Relaxed structures from a DFT study of F on O's site in a stack of amorphous HfO2 between W(110) electrodes with 6.2 more O per nm²

They can include metastable forms and reference structures, such as a clean host or a free molecule. Learned potentials proposed many of the starting structures, and made any amorphous part.

A periodic cell (FHf52O117W80), relaxed in r2SCAN:
250
Lattice="10.3903 0 0 -0.9665 10.9352 0 -1.0394 0.0606 28.8357" pbc="T T T"
W 0.167 2.015 0.027
W 7.937 2.553 0.022
W 7.735 5.359 0.001
W 7.185 10.807 0.017
W 2.576 4.037 0.051
W -0.06 4.788 0.325
W 0.91 8.509 2.132
W 5.993 9.856 2.143
W 3.314 10.564 2.121
W 1.624 0.3 2.171
W 9.372 0.974 2.224
W 6.697 1.656 2.217
W 4.05 2.343 2.157
W 1.408 3 2.242
W 6.49 4.38 2.214
W 3.824 5.073 2.211
W 8.864 6.485 2.226
W 6.234 7.124 2.164
W 3.588 7.834 2.158
W 8.641 9.172 2.16
W 9.121 3.689 2.281
W 1.173 5.798 2.261
W 5.487 0.651 4.409
W 2.83 1.323 4.437
W 5.25 3.385 4.444
W 2.602 4.067 4.443
W 5.026 6.125 4.429
W 2.373 6.81 4.438
W -0.311 7.486 4.446
W 7.437 8.167 4.431
W 4.765 8.864 4.399
W 2.113 9.539 4.418
W -0.546 10.216 4.433
W 7.191 10.891 4.448
W 0.175 2.007 4.488
W 7.912 2.689 4.478
W -0.071 4.741 4.474
W 7.668 5.424 4.462
W 6.707 1.665 6.645
W 3.598 7.833 6.635
W 0.912 8.53 6.614
W 5.988 9.834 6.648
W 1.627 0.287 6.726
W 9.367 0.971 6.737
W 4.03 2.356 6.655
W 1.385 3.03 6.721
W 6.471 4.374 6.7
W 3.84 5.071 6.68
W 1.133 5.771 6.651
W 6.238 7.12 6.676
W 8.632 9.162 6.701
W 3.311 10.551 6.674
W 9.127 3.724 6.778
W 8.882 6.432 6.758
W 2.327 6.837 8.613
W 5.526 0.651 8.723
W -0.471 10.037 8.791
W 0.333 2.107 8.948
W 7.903 2.658 8.932
W 5.326 3.254 8.924
W 2.606 4.129 8.857
W 5.055 6.057 8.891
W -0.193 7.401 8.887
W 4.839 8.699 8.91
W 2.135 9.626 8.93
W 7.146 10.869 8.855
W 3.015 1.402 9.023
W 7.66 5.42 9.005
W 7.398 8.088 8.976
W 0.111 4.69 9.17
O 3.31 5.799 10.138
O 5.394 10.328 10.179
O 3.543 3.066 10.319
O 7.897 9.614 10.307
F 0.507 0.523 10.491
O 8.286 1.293 10.515
O 8.126 3.998 10.457
O 3.346 8.706 10.503
O 5.612 4.615 10.582
O 7.822 6.804 10.571
O 0.252 3.194 10.741
O 2.957 0.137 10.836
O 0.06 6.329 10.76
Hf 1.689 7.626 11.388
Hf 6.667 2.893 11.601
O -0.074 8.693 11.715
Hf 3.803 10.458 11.732
Hf 3.992 4.896 11.903
Hf 6.922 10.602 11.908
O 6.17 0.987 12.077
Hf 8.984 7.233 12.167
Hf 0.486 10.583 12.193
O 5.346 9.259 12.522
O 9.814 0.195 12.59
Hf -0.163 2.456 12.559
O 2.517 6.277 12.608
O 2.257 9.23 12.74
O 1.659 1.569 12.939
O 8.193 2.568 12.907
O 7.828 8.85 12.917
O 5.288 3.539 13.012
O 2.786 3.877 13.183
O 5.087 6.1 13.22
O -0.016 6.549 13.522
O 4.111 0.41 13.668
O 7.74 6.447 13.674
O -0.126 4.076 13.767
Hf 6.083 7.851 13.766
Hf 3.186 2.15 14.234
Hf 1.582 5.261 14.164
O 0.254 9.904 14.19
O 7.687 0.152 14.265
O -0.442 1.48 14.605
Hf 8.656 10.2 14.58
Hf 5.389 4.767 14.792
Hf 2.233 9.792 14.758
Hf 8.02 2.198 14.927
O 7.281 4.111 14.936
Hf 9.063 5.558 14.944
O 4.465 8.719 14.987
O 7.087 8.856 15.309
O 1.878 3.265 15.509
O 3.415 5.504 15.481
O 4.559 3.012 15.608
O 2.321 0.776 15.67
O 5.77 6.63 15.845
O 2.12 8.007 15.822
O 0.559 5.629 15.903
Hf 5.538 10.274 15.89
O -1.132 7.616 15.953
O 6.653 1.387 16.205
Hf 0.548 1.877 16.366
O 9.204 3.012 16.399
O 3.485 10.499 16.407
O 8.788 10.881 16.508
Hf 3.863 7.328 16.631
O 8.2 5.563 16.863
Hf 7.42 7.506 16.95
Hf 2.79 4.255 17.207
Hf 0.58 7.394 17.16
O 0.616 9.533 17.362
Hf 5.436 2.418 17.496
O 6.211 9.283 17.498
Hf 2.936 0.091 17.645
O 4.866 4.461 17.706
O 2.506 6.239 17.715
O 0.837 3.414 17.803
O 3.433 2.119 17.976
Hf 9.211 4.235 18.071
O 7.283 3.263 18.19
O 1.051 0.98 18.298
O -0.067 5.849 18.463
O 8.695 8.213 18.501
O 4.046 8.414 18.517
Hf -1.132 10.209 18.461
O 5.79 0.62 18.623
O 6.517 6.79 18.744
O 8.442 0.106 19.066
O 1.225 7.836 19.142
O 2.51 4.296 19.296
Hf 6.124 4.854 19.356
Hf 5.768 9.795 19.451
O 2.29 10.687 19.558
Hf 7.71 1.928 19.745
Hf 1.437 2.6 19.729
O -0.8 2.698 19.708
O 5.6 2.801 19.795
O 8.123 5.135 19.771
Hf 1.313 5.828 19.945
Hf 2.737 8.575 20.091
Hf 8.136 7.147 20.191
Hf 4.662 1.106 20.412
O -0.635 9.899 20.364
O 6.696 8.585 20.833
O 3.078 2.242 20.946
O 4.2 9.881 20.854
O 6.851 0.621 20.979
O 2.843 6.665 21.004
O -0.362 6.791 21.003
O 0.812 4.123 21.133
O 5.796 5.234 21.236
O 0.826 1.453 21.575
O 7.749 2.945 21.627
O 1.793 9.201 21.841
Hf 0.101 10.266 22.087
Hf -0.615 3.01 22.17
O 7.75 6.886 22.395
O 4.852 1.118 22.477
O 4.13 8.101 22.801
Hf 6.9 1.358 22.95
Hf 2.435 2.294 22.939
Hf 6.974 4.885 22.866
Hf 6.129 8.145 22.911
Hf 3.475 10.041 22.884
O 9.125 4.789 23.023
Hf 3.334 6.173 22.994
Hf -0.548 6.736 22.998
O 2.65 0.238 23.23
O 8.929 1.304 23.194
O -0.907 8.887 23.176
O 5.714 10.147 23.329
O 3.037 4.204 23.431
O 1.424 6.716 23.481
O 5.427 6.152 23.579
O 6.287 3.196 23.695
O 0.608 2.647 23.828
O 0.807 0.112 24.944
O 3.644 10.166 24.908
O 3.018 2.074 24.974
O 6.242 8.184 24.984
O 6.794 1.173 25.108
Hf -0.741 1.414 25.107
O 7.264 5.294 25.13
O -0.836 7.013 25.055
O 3.359 6.364 25.184
O 1.104 8.97 25.167
O 7.842 10.447 25.23
Hf -0.97 9.151 25.288
Hf 1.837 10.97 25.379
O 8.715 3.156 25.462
O 0.972 4.956 25.543
Hf 2.827 4.035 25.628
Hf 5.8 10.135 25.64
O 4.842 4.333 25.731
Hf 1.45 7.013 25.702
Hf 6.536 3.145 25.757
Hf 5.492 6.33 25.799
Hf -1.171 5.074 26.184
O -0.011 1.02 27.33
O 0.099 6.636 27.271
O 4.808 7.637 27.341
O 2.864 0.173 27.377
O 2.517 2.993 27.438
O 7.335 4.112 27.377
O 2.164 8.245 27.433
O -0.597 9.119 27.362
O 4.634 10.412 27.412
O 5.309 2.311 27.452
O 7.053 9.655 27.46
O -0.246 3.784 27.633
W 1.77 1.317 28.724
W -1.205 7.488 28.734
W 6.525 8.008 28.716
W 3.783 8.808 28.706
W 1.13 9.514 28.727
W -1.595 10.328 28.717
W 4.5 0.623 28.751
W 4.179 3.425 28.831
W 4.169 6.059 28.806
W 1.509 6.731 28.808

A periodic cell (FHf52O117W80), relaxed in r2SCAN:
250
Lattice="10.3903 0 0 -0.9665 10.9352 0 -1.0394 0.0606 28.8357" pbc="T T T"
W 0.175 2.017 0.02
W 7.948 2.552 0.018
W 2.587 4.042 0.043
W 7.745 5.361 -0.002
W 7.191 10.805 0.014
W -0.052 4.789 0.317
W 4.057 2.34 2.149
W 0.92 8.507 2.126
W 6.002 9.854 2.142
W 3.323 10.56 2.115
W 1.631 0.296 2.161
W 9.379 0.973 2.218
W 6.705 1.656 2.211
W 1.414 2.997 2.232
W 6.498 4.377 2.208
W 3.829 5.073 2.206
W 8.873 6.488 2.224
W 6.242 7.123 2.162
W 3.596 7.833 2.157
W 8.648 9.171 2.157
W 9.126 3.691 2.27
W 1.181 5.796 2.256
W 5.496 0.649 4.405
W 2.837 1.319 4.425
W 5.255 3.382 4.438
W 2.607 4.06 4.44
W 5.034 6.117 4.419
W 2.376 6.809 4.439
W -0.299 7.488 4.439
W 7.452 8.166 4.438
W 4.78 8.857 4.395
W 2.121 9.53 4.41
W -0.535 10.214 4.426
W 7.201 10.89 4.441
W 0.182 2.012 4.468
W 7.915 2.692 4.471
W -0.066 4.745 4.464
W 7.673 5.422 4.456
W 6.728 1.651 6.649
W 1.132 5.767 6.638
W 3.616 7.809 6.622
W 0.912 8.55 6.641
W 3.347 10.546 6.637
W 1.649 0.294 6.691
W 9.385 0.975 6.699
W 4.032 2.337 6.659
W 1.364 3.032 6.714
W 6.469 4.37 6.692
W 3.839 5.055 6.681
W 8.887 6.439 6.746
W 6.24 7.119 6.666
W 8.654 9.175 6.711
W 6.014 9.838 6.665
W 9.133 3.718 6.771
W 2.325 6.821 8.628
W 5.532 0.619 8.732
W 2.57 4.14 8.83
W 2.198 9.539 8.838
W 2.935 1.394 8.923
W 7.909 2.672 8.923
W 5.338 3.234 8.907
W 5.052 6.05 8.898
W -0.188 7.317 8.858
W 4.827 8.69 8.896
W -0.495 10.269 8.945
W 7.262 10.918 8.869
W 0.354 1.946 8.979
W 7.651 5.438 8.96
W 7.421 8.109 8.951
W 0.064 4.685 9.195
O 3.546 2.993 10.147
O 3.313 5.746 10.123
O 5.48 10.331 10.157
O 8.057 9.648 10.278
O 8.151 4.036 10.425
O 0.919 9.713 10.375
O 7.822 6.82 10.528
O 3.365 8.776 10.526
O 8.262 1.353 10.564
O 5.553 4.564 10.6
O 0.279 3.172 10.701
O 0.037 6.351 10.796
F 3.131 0.707 11.38
Hf 1.597 7.724 11.39
Hf 6.655 2.893 11.586
Hf 3.834 10.445 11.783
Hf 6.913 10.593 11.89
Hf 3.991 4.981 11.952
O 6.166 0.992 12.083
O -0.141 8.593 12.09
Hf 8.933 7.162 12.212
Hf 0.433 10.592 12.172
O 9.819 0.21 12.487
Hf -0.189 2.437 12.52
O 5.332 9.271 12.531
O 2.452 6.339 12.597
O 2.251 9.33 12.747
O 8.169 2.612 12.913
O 7.771 8.837 12.906
O 1.593 1.576 13.027
O 5.28 3.567 13.029
O 2.778 3.897 13.147
O 5.055 6.137 13.244
O -0.096 6.441 13.581
O 7.686 6.423 13.733
O 4.197 0.422 13.811
O -0.123 4.016 13.771
Hf 6.073 7.865 13.797
O 7.676 0.146 14.23
Hf 3.182 2.155 14.218
Hf 1.544 5.253 14.154
O 0.233 9.97 14.22
O -0.485 1.444 14.593
Hf 8.64 10.199 14.585
Hf 5.376 4.772 14.816
Hf 2.203 9.83 14.78
Hf 8 2.19 14.913
O 7.25 4.094 14.974
Hf 9.039 5.491 14.981
O 4.457 8.721 14.988
O 7.084 8.868 15.323
O 1.875 3.267 15.494
O 3.402 5.516 15.482
O 4.525 3.036 15.633
O 2.327 0.795 15.7
O 2.103 8.012 15.818
O 0.549 5.599 15.923
O 5.752 6.642 15.864
Hf 5.508 10.279 15.885
O -1.144 7.6 15.973
O 6.627 1.385 16.192
Hf 0.541 1.878 16.342
O 9.21 3.051 16.357
O 3.469 10.453 16.468
O 8.77 10.874 16.506
Hf 3.844 7.342 16.635
O 8.174 5.559 16.898
Hf 7.41 7.506 16.959
Hf 2.787 4.256 17.191
Hf 0.57 7.389 17.154
O 0.602 9.534 17.365
Hf 5.428 2.424 17.501
O 6.183 9.285 17.492
Hf 2.918 0.093 17.663
O 4.868 4.467 17.711
O 2.498 6.239 17.719
O 0.832 3.407 17.793
O 3.432 2.117 18.002
Hf 9.211 4.227 18.076
O 7.287 3.248 18.186
O 1.031 0.986 18.29
O -0.081 5.849 18.47
O 8.678 8.22 18.509
O 4.049 8.404 18.546
Hf -1.142 10.211 18.46
O 5.796 0.626 18.635
O 6.513 6.798 18.763
O 8.432 0.099 19.069
O 1.222 7.837 19.139
O 2.507 4.295 19.285
Hf 6.123 4.857 19.358
Hf 5.754 9.783 19.448
O 2.276 10.694 19.579
Hf 7.703 1.92 19.744
Hf 1.442 2.598 19.719
O -0.804 2.695 19.711
O 5.602 2.808 19.799
O 8.118 5.131 19.784
Hf 1.317 5.827 19.932
Hf 2.726 8.577 20.098
Hf 8.134 7.147 20.193
Hf 4.661 1.111 20.415
O -0.634 9.9 20.362
O 6.693 8.589 20.842
O 3.081 2.255 20.948
O 4.193 9.884 20.859
O 6.845 0.623 20.987
O 2.838 6.664 21.007
O -0.36 6.794 21.003
O 0.813 4.123 21.125
O 5.784 5.236 21.24
O 0.83 1.453 21.57
O 7.746 2.95 21.629
O 1.789 9.193 21.855
Hf 0.1 10.266 22.084
Hf -0.614 3.011 22.157
O 7.751 6.885 22.397
O 4.847 1.123 22.482
O 4.131 8.101 22.805
Hf 6.897 1.363 22.948
Hf 2.436 2.294 22.932
Hf 6.977 4.884 22.856
Hf 6.131 8.147 22.907
Hf 3.473 10.042 22.883
O 9.129 4.788 23.021
Hf 3.338 6.173 22.987
Hf -0.544 6.735 22.992
O 2.649 0.24 23.228
O 8.93 1.303 23.186
O -0.908 8.887 23.177
O 5.715 10.149 23.333
O 3.038 4.205 23.432
O 1.428 6.715 23.483
O 5.429 6.152 23.58
O 6.286 3.201 23.696
O 0.608 2.646 23.821
O 0.809 0.113 24.944
O 3.646 10.169 24.909
O 3.02 2.076 24.972
O 6.247 8.184 24.984
O 6.801 1.177 25.109
Hf -0.738 1.416 25.091
O 7.269 5.294 25.13
O -0.831 7.012 25.055
O 3.362 6.361 25.185
O 1.106 8.972 25.168
O 7.845 10.448 25.226
Hf -0.968 9.151 25.283
Hf 1.839 10.974 25.374
O 8.721 3.157 25.462
O 0.973 4.955 25.54
Hf 2.832 4.037 25.618
Hf 5.804 10.137 25.633
O 4.845 4.334 25.735
Hf 1.454 7.014 25.696
Hf 6.542 3.149 25.754
Hf 5.496 6.332 25.79
Hf -1.163 5.074 26.172
O 0.001 1.02 27.33
O 0.104 6.633 27.272
O 4.815 7.632 27.341
O 2.871 0.167 27.374
O 2.524 2.995 27.434
O 7.34 4.114 27.377
O 2.174 8.241 27.431
O -0.59 9.118 27.362
O 4.642 10.411 27.407
O 5.315 2.31 27.45
O 7.06 9.655 27.457
O -0.236 3.787 27.629
W 4.509 0.626 28.743
W 1.781 1.317 28.718
W -1.199 7.493 28.731
W 6.532 8.01 28.716
W 3.791 8.807 28.702
W 1.139 9.514 28.723
W -1.584 10.331 28.713
W 4.186 3.424 28.826
W 4.179 6.059 28.808
W 1.516 6.731 28.803

A periodic cell (FHf52O117W80), relaxed in r2SCAN:
250
Lattice="10.3903 0 0 -0.9665 10.9352 0 -1.0394 0.0606 28.8357" pbc="T T T"
W 7.913 2.397 0.012
W 2.54 3.896 0.021
W 7.163 10.681 0.003
W 7.669 5.254 0.068
W -0.168 4.575 0.165
W 1.605 0.149 2.143
W 4.029 2.201 2.135
W 3.568 7.682 2.144
W 0.886 8.35 2.09
W 8.624 9.015 2.137
W 5.976 9.711 2.14
W 3.3 10.414 2.092
W 9.354 0.822 2.203
W 6.674 1.516 2.194
W 1.376 2.862 2.19
W 6.459 4.235 2.209
W 3.795 4.925 2.197
W 1.133 5.636 2.199
W 8.848 6.323 2.197
W 6.2 6.991 2.171
W 9.1 3.541 2.252
W 5.457 0.485 4.393
W 2.802 1.155 4.394
W 0.148 1.843 4.431
W 5.224 3.217 4.428
W 2.572 3.901 4.411
W -0.095 4.577 4.429
W 7.634 5.272 4.444
W 4.994 5.957 4.417
W 2.332 6.638 4.399
W -0.34 7.32 4.415
W 7.409 7.998 4.424
W 4.728 8.695 4.396
W 2.084 9.359 4.38
W -0.573 10.041 4.395
W 7.158 10.721 4.422
W 7.887 2.53 4.451
W 1.609 0.104 6.637
W 6.686 1.493 6.627
W 3.997 2.185 6.624
W 1.101 5.592 6.614
W 3.58 7.637 6.627
W 0.876 8.339 6.584
W 3.278 10.381 6.631
W 9.343 0.79 6.665
W 1.363 2.85 6.666
W 9.082 3.555 6.708
W 6.446 4.216 6.693
W 3.808 4.897 6.66
W 8.854 6.258 6.727
W 6.206 6.961 6.684
W 8.613 8.992 6.692
W 5.965 9.663 6.664
W 2.289 6.601 8.631
W 5.488 0.486 8.676
W 0.258 1.75 8.732
W 2.549 3.888 8.814
W 2.07 9.351 8.772
W -0.526 9.869 8.838
W 7.876 2.513 8.915
W 5.28 3.082 8.868
W 5.008 5.903 8.919
W -0.187 7.168 8.893
W 4.759 8.529 8.93
W 7.199 10.751 8.855
W 2.882 1.102 9.045
W 7.66 5.305 8.993
W 7.362 7.94 8.986
W 0.033 4.384 9.224
O 3.559 2.774 10.118
O 3.22 5.499 10.106
O 5.402 10.251 10.131
O 7.953 9.508 10.313
O 8.005 3.868 10.431
O 8.247 1.207 10.485
O 3.236 8.835 10.518
O 5.473 4.487 10.609
O 7.761 6.711 10.607
F 0.543 1.515 10.885
O -0.013 6.71 10.851
O 2.978 0.456 11.057
O 0.21 3.995 11.068
Hf 1.593 7.847 11.443
Hf 6.566 2.933 11.644
O -0.13 8.994 11.752
Hf 3.734 10.525 11.776
Hf 6.887 10.643 11.886
Hf 4.006 5.087 12.002
O 6.138 1.02 12.054
Hf 8.931 7.435 12.144
Hf 0.404 10.868 12.199
O 5.301 9.322 12.541
O 9.734 0.335 12.589
Hf -0.195 2.688 12.558
O 2.516 6.478 12.585
O 2.236 9.373 12.815
O 8.148 2.721 12.907
O 7.779 9.002 12.964
O 1.585 1.79 13.134
O 5.198 3.603 13.11
O 2.735 4.062 13.168
O 5.105 6.212 13.291
O -0.039 6.756 13.499
O 4.105 0.557 13.735
O 7.723 6.604 13.674
Hf 6.069 7.99 13.828
O -0.184 4.26 13.878
Hf 3.196 2.327 14.237
Hf 1.537 5.45 14.15
O 0.212 10.12 14.199
O 7.631 0.291 14.305
O -0.494 1.631 14.616
Hf 8.616 10.361 14.586
Hf 2.172 9.971 14.792
Hf 7.998 2.337 14.944
Hf 5.385 4.899 14.889
Hf 9.041 5.733 14.945
O 7.271 4.257 14.964
O 4.471 8.846 15.049
O 7.073 8.999 15.353
O 1.87 3.416 15.524
O 3.396 5.65 15.493
O 2.328 0.932 15.723
O 4.506 3.181 15.71
O 2.092 8.152 15.837
O 0.544 5.812 15.897
O 5.762 6.759 15.897
Hf 5.523 10.414 15.948
O -1.158 7.762 15.958
O 6.628 1.54 16.234
Hf 0.54 2.018 16.364
O 9.752 0.086 16.522
O 9.174 3.104 16.459
O 3.478 10.627 16.456
Hf 3.824 7.458 16.637
O 8.2 5.693 16.885
Hf 7.414 7.643 16.982
Hf 2.815 4.359 17.199
Hf 0.547 7.53 17.169
O 0.614 9.669 17.366
Hf 5.441 2.546 17.551
O 6.253 9.43 17.552
Hf 2.934 0.223 17.672
O 4.895 4.605 17.737
O 2.469 6.327 17.74
O 0.845 3.554 17.821
O 3.446 2.229 18.049
Hf 9.208 4.357 18.089
O 7.287 3.398 18.233
O 1.052 1.112 18.314
O -0.098 5.987 18.484
O 8.734 8.334 18.493
O 4.06 8.485 18.491
Hf -1.117 10.34 18.456
O 5.834 0.732 18.652
O 6.557 6.917 18.801
O 8.48 0.238 19.111
O 1.246 7.956 19.138
O 2.57 4.387 19.302
Hf 6.126 4.984 19.395
Hf 5.84 9.919 19.5
O 2.32 10.782 19.582
Hf 1.484 2.706 19.732
O -0.782 2.809 19.748
Hf 7.727 2.051 19.769
O 5.618 2.908 19.828
O 8.123 5.237 19.837
Hf 1.37 5.926 19.89
Hf 2.776 8.662 20.07
Hf 8.21 7.258 20.188
Hf 4.691 1.197 20.43
O -0.612 9.97 20.359
O 6.775 8.691 20.868
O 4.245 9.953 20.86
O 6.879 0.718 20.996
O 3.122 2.341 20.967
O 2.888 6.748 20.979
O -0.298 6.881 20.992
O 0.85 4.222 21.128
O 5.75 5.29 21.287
O 0.876 1.522 21.558
O 7.772 3.041 21.666
O 1.834 9.249 21.838
Hf 0.142 10.319 22.073
Hf -0.561 3.071 22.154
O 7.797 6.921 22.39
O 4.886 1.176 22.497
Hf 7.022 4.92 22.849
O 4.19 8.137 22.797
Hf 2.479 2.34 22.944
Hf 6.185 8.195 22.911
Hf 3.517 10.082 22.873
Hf 6.929 1.42 22.971
Hf 3.409 6.193 22.954
Hf -0.476 6.772 22.967
O -1.208 4.837 23.053
O 2.693 0.282 23.219
O 8.969 1.331 23.161
O -0.854 8.917 23.159
O 5.757 10.197 23.335
O 3.104 4.236 23.448
O 1.498 6.743 23.454
O 5.496 6.19 23.602
O 6.34 3.25 23.742
O 0.642 2.675 23.817
O 0.847 0.135 24.913
O 3.69 10.217 24.898
O 3.073 2.101 24.975
O -0.753 7.034 25.026
O 6.271 8.219 24.988
O 6.885 1.216 25.121
Hf -0.722 1.409 25.068
O 7.337 5.306 25.189
O 3.419 6.387 25.163
O 1.164 8.998 25.167
O 7.883 10.442 25.226
Hf -0.911 9.167 25.261
Hf 2.847 0.071 25.367
O 8.767 3.164 25.45
O 1.052 4.954 25.494
Hf 5.834 10.162 25.632
Hf 2.905 4.047 25.654
O 4.917 4.366 25.746
Hf 1.515 7.029 25.66
Hf 6.628 3.191 25.796
Hf 5.548 6.349 25.772
Hf -1.03 5.068 26.098
O 0.156 6.546 27.223
O 0.005 0.867 27.321
O -0.617 8.977 27.336
O 2.869 0.062 27.37
O 5.373 2.306 27.388
O 2.538 2.901 27.418
O 4.797 7.533 27.35
O 2.168 8.154 27.429
O 7.049 9.547 27.443
O 4.629 10.307 27.399
O 7.521 4.093 27.512
O -0.167 3.646 27.559
W 1.746 1.173 28.711
W -1.228 7.313 28.677
W 6.506 7.895 28.704
W 3.771 8.694 28.707
W 1.101 9.377 28.718
W -1.619 10.173 28.69
W 4.48 0.488 28.754
W -0.886 1.901 28.833
W 4.166 3.31 28.803
W 4.121 5.933 28.799
W 1.493 6.587 28.785

A periodic cell (FHf52O117W80), relaxed in r2SCAN:
250
Lattice="10.3903 0 0 -0.9665 10.9352 0 -1.0394 0.0606 28.8357" pbc="T T T"
W 0.146 2.027 0.026
W 7.92 2.562 0.021
W 2.562 4.05 0.049
W 7.718 5.373 -0.002
W 7.163 10.817 0.022
W -0.081 4.8 0.323
W 0.888 8.524 2.133
W 3.294 10.579 2.126
W 1.599 0.312 2.168
W 9.347 0.988 2.227
W 6.674 1.672 2.218
W 4.026 2.353 2.157
W 1.384 3.015 2.237
W 6.466 4.39 2.215
W 3.801 5.089 2.204
W 8.837 6.501 2.227
W 6.21 7.139 2.164
W 3.566 7.849 2.159
W 8.616 9.186 2.161
W 5.969 9.871 2.153
W 9.093 3.707 2.278
W 1.15 5.812 2.26
W 5.456 0.667 4.424
W 2.806 1.337 4.432
W 5.225 3.405 4.437
W 2.579 4.078 4.442
W 5 6.141 4.428
W 2.35 6.823 4.436
W -0.334 7.506 4.445
W 7.413 8.185 4.445
W 4.742 8.879 4.407
W 2.088 9.553 4.419
W -0.571 10.234 4.438
W 0.141 2.025 4.479
W 7.881 2.703 4.486
W -0.103 4.765 4.465
W 7.644 5.44 4.463
W 7.163 10.909 4.452
W 1.109 5.792 6.641
W 3.579 7.848 6.641
W 0.887 8.549 6.621
W 1.587 0.293 6.704
W 9.339 0.99 6.743
W 6.671 1.672 6.658
W 3.994 2.354 6.673
W 1.332 3.066 6.679
W 6.435 4.385 6.698
W 3.81 5.083 6.674
W 6.211 7.129 6.686
W 8.602 9.187 6.707
W 5.951 9.854 6.669
W 3.292 10.562 6.689
W 9.098 3.737 6.78
W 8.859 6.452 6.753
W 2.318 6.865 8.62
W 5.48 0.595 8.796
W 2.573 4.166 8.824
W 2.856 1.497 8.871
W 7.86 2.68 8.947
W 5.326 3.253 8.924
W 5.015 6.044 8.915
W -0.211 7.442 8.859
W 4.819 8.647 8.95
W -0.467 10.086 8.87
W 7.119 10.893 8.85
W 0.305 2.122 8.964
W 7.646 5.43 8.978
W 7.399 8.096 8.959
W 2.097 9.609 9.001
W 0.093 4.729 9.163
O 3.508 2.994 10.182
O 3.255 5.777 10.168
O 5.426 10.287 10.205
O 3.779 0.304 10.317
O 7.986 9.669 10.262
O 8.308 1.297 10.501
O 8.056 4.02 10.48
F 0.564 0.661 10.588
O 7.81 6.808 10.55
O 3.392 8.68 10.559
O 0.211 3.236 10.741
O 5.523 4.544 10.653
O 0.061 6.314 10.743
Hf 1.663 7.651 11.35
Hf 6.644 2.901 11.631
O -0.113 8.585 11.862
Hf 3.896 10.388 11.874
Hf 6.97 10.591 11.896
Hf 3.96 4.948 11.954
O 6.223 0.969 12.096
Hf 0.43 10.483 12.147
Hf 8.958 7.137 12.179
O 5.411 9.217 12.525
O 9.836 0.13 12.601
Hf -0.086 2.432 12.558
O 2.53 6.368 12.664
O 2.218 9.365 12.695
O 1.777 1.456 12.861
O 8.246 2.528 12.876
O 7.834 8.79 12.91
O 5.128 3.438 13.082
O 2.646 3.869 13.062
O 5.123 6.048 13.251
O -0.048 6.466 13.55
O 4.234 0.407 13.742
O 7.732 6.394 13.715
O -0.126 4.024 13.782
Hf 6.122 7.813 13.797
Hf 3.273 2.195 14.147
Hf 1.574 5.266 14.158
O 0.249 9.883 14.191
O 7.72 0.12 14.259
O -0.386 1.446 14.575
Hf 8.671 10.153 14.598
Hf 2.211 9.844 14.781
Hf 8.065 2.159 14.897
O 7.282 4.053 14.905
Hf 5.403 4.756 14.856
Hf 9.071 5.48 14.962
O 4.492 8.712 14.966
O 7.109 8.832 15.321
O 1.929 3.247 15.455
O 3.424 5.49 15.452
O 2.37 0.77 15.65
O 4.553 3.008 15.646
O 2.131 8.016 15.797
O 0.567 5.593 15.914
O 5.777 6.625 15.861
Hf 5.544 10.264 15.884
O -1.11 7.606 15.979
O 6.669 1.377 16.18
Hf 0.6 1.866 16.33
O 9.248 3.025 16.347
O 3.497 10.454 16.436
O 8.803 10.881 16.502
Hf 3.873 7.35 16.629
O 8.193 5.538 16.863
Hf 7.446 7.492 16.966
Hf 2.819 4.242 17.181
Hf 0.61 7.381 17.151
O 0.637 9.528 17.357
Hf 5.464 2.402 17.494
O 6.212 9.272 17.492
Hf 2.957 0.089 17.661
O 4.904 4.458 17.685
O 2.534 6.236 17.679
O 0.879 3.398 17.763
O 3.456 2.112 17.992
Hf 9.246 4.211 18.055
O 7.316 3.235 18.173
O 1.073 0.977 18.279
O -0.043 5.832 18.453
O 8.697 8.214 18.523
O 4.055 8.404 18.524
Hf -1.113 10.206 18.458
O 5.802 0.609 18.618
O 6.531 6.785 18.75
O 8.457 0.094 19.063
O 1.246 7.822 19.136
O 2.515 4.303 19.278
Hf 6.158 4.841 19.346
Hf 5.78 9.788 19.45
O 2.3 10.685 19.57
Hf 7.741 1.922 19.743
Hf 1.461 2.599 19.714
O -0.77 2.693 19.66
O 8.152 5.122 19.75
O 5.629 2.798 19.788
Hf 1.315 5.823 19.953
Hf 2.749 8.567 20.101
Hf 8.132 7.133 20.201
Hf 4.68 1.107 20.41
O -0.6 9.924 20.355
O 6.699 8.581 20.837
O 3.095 2.247 20.943
O 4.211 9.881 20.851
O 6.867 0.618 20.974
O 2.848 6.658 21.01
O -0.358 6.789 21
O 0.82 4.116 21.127
O 5.845 5.239 21.224
O 0.84 1.464 21.578
O 7.787 2.933 21.619
O 1.802 9.202 21.846
Hf 0.114 10.275 22.091
Hf -0.591 3.012 22.194
O 7.761 6.894 22.402
O 4.867 1.122 22.473
O 4.135 8.106 22.796
Hf 6.921 1.356 22.947
Hf 2.451 2.3 22.939
Hf 6.987 4.893 22.879
Hf 6.134 8.148 22.915
Hf 3.486 10.048 22.885
O 9.137 4.798 23.03
Hf 3.336 6.182 23.005
Hf -0.54 6.749 23
O 2.661 0.244 23.229
O 8.947 1.304 23.207
O -0.901 8.896 23.172
O 5.722 10.15 23.33
O 3.041 4.211 23.429
O 1.427 6.725 23.486
O 5.43 6.156 23.573
O 6.305 3.195 23.685
O 0.625 2.656 23.841
O 0.812 0.119 24.941
O 3.648 10.167 24.908
O 3.032 2.079 24.973
O 6.237 8.188 24.989
O 6.794 1.176 25.108
Hf -0.737 1.416 25.131
O 7.265 5.302 25.127
O -0.837 7.023 25.053
O 3.36 6.372 25.189
O 1.105 8.976 25.171
O 7.843 10.451 25.24
Hf -0.967 9.158 25.288
Hf 1.842 10.974 25.381
O 8.713 3.163 25.46
O 0.971 4.965 25.545
Hf 2.827 4.039 25.63
Hf 5.797 10.14 25.649
O 4.843 4.338 25.717
Hf 1.448 7.019 25.711
Hf 6.534 3.148 25.756
Hf 5.488 6.337 25.809
Hf -1.175 5.083 26.18
O -0.029 1.034 27.324
O 0.084 6.647 27.271
O 4.791 7.649 27.341
O 2.846 0.184 27.377
O 2.498 3.001 27.435
O 7.319 4.125 27.376
O 2.15 8.256 27.438
O -0.615 9.132 27.363
O 4.616 10.424 27.412
O 5.293 2.323 27.45
O 7.032 9.667 27.464
O -0.261 3.797 27.634
W 1.757 1.332 28.725
W -1.223 7.501 28.735
W 6.505 8.019 28.717
W 3.766 8.822 28.709
W 1.113 9.529 28.729
W -1.612 10.34 28.72
W 4.482 0.634 28.753
W 4.162 3.437 28.828
W 4.155 6.069 28.801
W 1.49 6.745 28.809
